Relaxed structures from a DFT study of the gas-phase reaction HfCpCl3 + Si(OCH3)(OSiH3)3 → Hf(CH3O)CpCl2 + SiCl(OSiH3)3; second reactant: a molecular model of a methoxy group, surface modeled: silica

They can include metastable forms and fragments. Learned potentials proposed many of the starting structures.

A free molecule (6 C, 2 Cl, 8 H, 1 Hf and 1 O atoms, singlet), relaxed in ωB97X-D3(BJ):
18
pbc="F F F"
Hf -0.292 0.269 1.07
C 0.411 2.781 -0.866
H 1.301 3.368 -0.584
H 0.635 2.227 -1.795
H -0.42 3.477 -1.065
O 0.066 1.902 0.166
C 0.99 -1.764 0.393
H 1.908 -1.988 0.935
C 0.879 -0.942 -0.756
H 1.7 -0.429 -1.259
C -0.493 -0.882 -1.121
H -0.911 -0.316 -1.955
C -1.226 -1.67 -0.199
H -2.307 -1.808 -0.192
C -0.312 -2.207 0.744
H -0.567 -2.834 1.599
Cl -2.494 0.517 1.918
Cl 1.132 0.3 2.967
